Relaxed structures from a DFT study of these cases:
- a Si dangling bond (backed by three C) with added SH near the interface of SiO2 on the polar faces of 4H-SiC
- a Si dangling bond (backed by three C) near the interface of SiO2 on the polar faces of 4H-SiC

They can include metastable forms and reference structures, such as a clean host or a free molecule. Learned potentials proposed many of the starting structures, and made any amorphous part.

A periodic cell (C91H8O63SSi120, charge +2), relaxed in HSE06:
283
Lattice="11.0972 0 0 -0.4268 11.089 0 -0.8096 0.6209 25.9901" pbc="T T T"
C 4.072 4.623 0.516
C 3.179 7.615 0.638
C 7.972 1.037 0.743
C 4.945 1.623 0.657
C 0.98 5.29 0.732
C 6.166 6.854 0.715
C 8.285 9.021 0.717
C 10.861 0.104 0.779
C 1.897 2.371 0.773
C 10.023 3.042 0.801
C 7.042 3.881 0.792
C 9.194 6.058 0.816
C 0.193 8.28 0.817
C 5.315 9.807 0.794
C 2.328 10.551 0.77
Si 3.638 2.887 1.241
Si 2.762 5.842 1.177
Si 5.747 5.12 1.304
Si 4.886 8.077 1.341
Si 7.043 10.318 1.28
Si 1.47 0.652 1.39
Si 6.606 2.166 1.36
Si 0.617 3.569 1.394
Si 8.746 4.31 1.4
Si -0.216 6.575 1.444
Si 7.864 7.311 1.358
Si 1.905 8.809 1.351
Si 9.992 9.49 1.387
Si 4.044 11.033 1.37
Si 9.642 1.355 1.508
C 2.759 5.834 3.132
C 6.602 2.143 3.247
C 3.63 2.889 3.171
C 5.736 5.103 3.205
C 7.884 7.31 3.243
C 4.886 8.063 3.226
C 1.914 8.796 3.241
C 7.042 10.304 3.2
C 1.478 0.659 3.271
C 9.61 1.379 3.343
C 0.628 3.6 3.273
C 8.744 4.348 3.273
C -0.213 6.562 3.299
C 10.008 9.513 3.27
C 4.043 11.027 3.25
Si 5.318 3.378 3.844
Si 2.35 4.117 3.821
Si 4.456 6.333 3.823
Si 6.6 8.563 3.835
Si 6.179 0.42 3.862
Si 3.194 1.171 3.857
Si 0.219 1.886 3.922
Si 8.306 2.624 3.892
Si 10.453 4.835 3.893
Si 7.445 5.585 3.856
Si 1.506 7.063 3.85
Si 9.59 7.795 3.889
Si 3.615 9.299 3.865
Si 0.627 10.017 3.881
Si 8.734 10.741 3.9
C 5.32 3.373 5.749
C 2.351 4.118 5.738
C 4.461 6.336 5.732
C 6.597 8.558 5.74
C 6.176 0.409 5.759
C 3.192 1.166 5.765
C 0.208 1.888 5.801
C 8.303 2.623 5.776
C 10.45 4.84 5.776
C 7.448 5.587 5.752
C 1.502 7.065 5.752
C 9.592 7.799 5.775
C 3.615 9.297 5.765
C 0.63 10.021 5.78
C 8.731 10.746 5.784
Si 1.49 0.66 6.397
Si 9.585 1.387 6.379
Si 6.592 2.13 6.372
Si 3.62 2.886 6.381
Si 0.648 3.62 6.373
Si 8.733 4.352 6.367
Si 5.735 5.103 6.355
Si 2.771 5.836 6.374
Si -0.208 6.57 6.362
Si 7.871 7.32 6.354
Si 4.892 8.06 6.363
Si 1.916 8.79 6.381
Si 10.018 9.524 6.391
Si 7.022 10.271 6.389
Si 4.043 11.019 6.384
C 5.73 5.106 8.248
C -0.205 6.575 8.248
C 7.867 7.327 8.239
C 1.486 0.663 8.296
C 9.582 1.385 8.259
C 6.586 2.121 8.262
C 3.62 2.882 8.291
C 0.651 3.62 8.26
C 8.735 4.35 8.255
C 2.766 5.837 8.284
C 4.892 8.059 8.269
C 1.914 8.791 8.283
C 10.018 9.53 8.284
C 7.02 10.276 8.288
C 4.04 11.016 8.291
Si 10.045 3.099 8.839
Si 6.995 3.852 8.829
Si 9.167 6.107 8.81
Si 7.879 0.914 8.908
Si 4.889 1.648 8.929
Si 1.916 2.394 8.914
Si 4.039 4.604 8.91
Si 1.06 5.338 8.893
Si 6.17 6.825 8.877
Si 3.196 7.56 8.903
Si 0.205 8.296 8.884
Si 8.301 9.042 8.889
Si 5.316 9.78 8.91
Si 2.337 10.516 8.906
Si -0.659 11.263 8.895
C 10.055 3.088 10.708
C 6.982 3.844 10.688
C 9.165 6.112 10.668
C 7.88 0.921 10.83
C 1.913 2.402 10.831
C 4.04 4.607 10.839
C 1.058 5.333 10.818
C 6.17 6.825 10.784
C 3.198 7.563 10.83
C 0.199 8.289 10.789
C 8.3 9.041 10.792
C 5.315 9.782 10.823
C 2.331 10.517 10.812
C -0.664 11.272 10.796
C 4.884 1.648 10.868
Si 8.733 4.345 11.079
Si 1.473 0.671 11.396
Si 9.589 1.42 11.442
Si 6.607 2.163 11.447
Si 0.605 3.609 11.438
Si 5.777 5.09 11.384
Si 2.764 5.84 11.432
Si -0.255 6.55 11.35
Si 7.887 7.295 11.362
Si 4.913 8.061 11.444
Si 1.9 8.792 11.394
Si 10.015 9.544 11.367
Si 7.026 10.277 11.428
Si 3.605 2.893 11.488
Si 4.031 10.998 11.461
C 8.736 4.328 12.808
C 10.021 9.556 13.247
C 1.479 0.673 13.266
C 5.817 5.083 13.277
C -0.283 6.518 13.282
C 7.91 7.259 13.268
C 1.881 8.785 13.325
C 7.027 10.275 13.33
C 9.583 1.446 13.434
C 6.616 2.181 13.397
C 0.564 3.616 13.407
C 2.776 5.859 13.411
C 4.932 8.06 13.4
C 4.025 10.983 13.391
C 3.584 2.915 13.464
Si 10.187 4.764 13.831
Si 7.643 5.428 13.786
Si 1.405 7.062 13.769
Si 9.595 7.815 13.775
Si 8.354 2.872 13.873
Si 4.577 6.314 13.921
Si 6.687 8.522 13.945
Si 0.61 10.058 13.863
Si 8.732 10.77 13.922
Si 6.178 0.428 13.96
Si 3.166 1.141 13.956
Si 0.22 1.862 13.989
Si 5.344 3.42 13.974
Si 2.246 4.158 14.018
Si 3.59 9.235 13.996
C 8.724 4.404 15.132
O 9.654 7.918 15.443
O 0.677 10.187 15.537
O 6.062 0.412 15.574
O 2.957 1.007 15.589
O 5.448 3.672 15.614
O 4.809 6.232 15.557
O 7.069 8.498 15.574
O 3.358 8.988 15.646
O 8.78 10.47 15.554
O 0.433 1.639 15.653
O 1.99 4.429 15.667
S 0.67 7.14 16.131
Si 8.537 8.97 16.121
Si 1.536 0.544 16.222
H 8.713 4.442 16.217
H 0.725 8.501 16.296
Si 5.224 4.99 16.521
O 2.253 6.817 16.854
Si 6.231 0.703 17.138
H 10.387 1.727 17.091
Si 2.384 5.032 17.091
Si 3.159 8.362 17.101
O 7.463 1.719 17.326
O 3.897 4.781 17.445
O 4.894 1.395 17.745
O 6.31 5.307 17.656
O 8.829 8.861 17.673
O 4.537 8.094 17.825
O 6.065 10.328 17.808
O 1.24 11.465 17.817
O 10.022 1.486 17.95
O 2.088 9.081 18.049
Si 8.615 2.107 18.396
O 1.505 4.632 18.351
O 8.736 3.731 18.494
O 8.984 6.425 18.696
Si 5.61 9.028 18.652
Si 8.428 7.928 18.937
O 6.813 8.032 19.018
Si 1.48 10.324 18.966
Si 4.574 2.194 19.124
O 3.02 2.644 19.189
O 5.516 3.461 19.329
Si 5.925 5.016 19.256
Si 8.738 5.016 19.484
O 0.077 9.975 19.644
Si 1.915 3.704 19.678
O 8.173 1.421 19.786
H 4.879 5.902 19.754
O 4.866 9.547 19.96
O 7.266 5.182 20.134
O 0.574 2.972 20.18
O 2.533 10.634 20.155
O 4.943 1.164 20.294
O 9.074 8.549 20.255
O 9.841 4.805 20.626
Si 4.082 10.755 20.685
Si -0.994 9.651 20.83
O 2.471 4.65 20.877
Si 8.687 1.13 21.29
Si -0.472 3.554 21.3
O 9.254 10.937 21.293
O 9.579 2.417 21.715
O 1.067 6.665 21.761
O -0.21 8.982 22.065
O 7.366 0.916 22.21
Si 1.683 5.228 22.194
O 4.561 10.652 22.215
O 0.46 4.173 22.482
Si 0.217 7.603 22.777
Si 5.646 11.515 23.086
O 9.99 6.766 23.219
O 2.56 5.485 23.516
O 5.224 1.556 23.826
O 1.172 7.897 24.047
O 8.847 4.447 24.121
O 4.137 3.689 24.24
O 9.757 2.018 24.331
O 5.093 5.987 24.327
O 3.95 8.18 24.285
O 6.689 8.241 24.301
O 2.385 10.106 24.343
O 6.182 10.646 24.315
O 0.009 11.245 24.347
O 2.639 1.573 24.379
O 8.724 10.365 24.355
Si 9.599 5.862 24.497
Si 3.704 5.162 24.627
Si 4.09 2.193 24.763
Si 5.331 7.508 24.839
Si 2.456 8.555 24.781
Si 7.331 9.662 24.856
Si 1.508 11.314 24.918
Si 9.642 11.62 24.908
Si 8.803 3.11 25.069
O -0.087 5.66 25.311
O 7.45 2.136 25.357
O 8.561 6.75 25.373
H 1.005 3 25.668
H 6.264 4.49 25.688
H -0.638 8.857 25.712
H 4.473 10.438 25.691
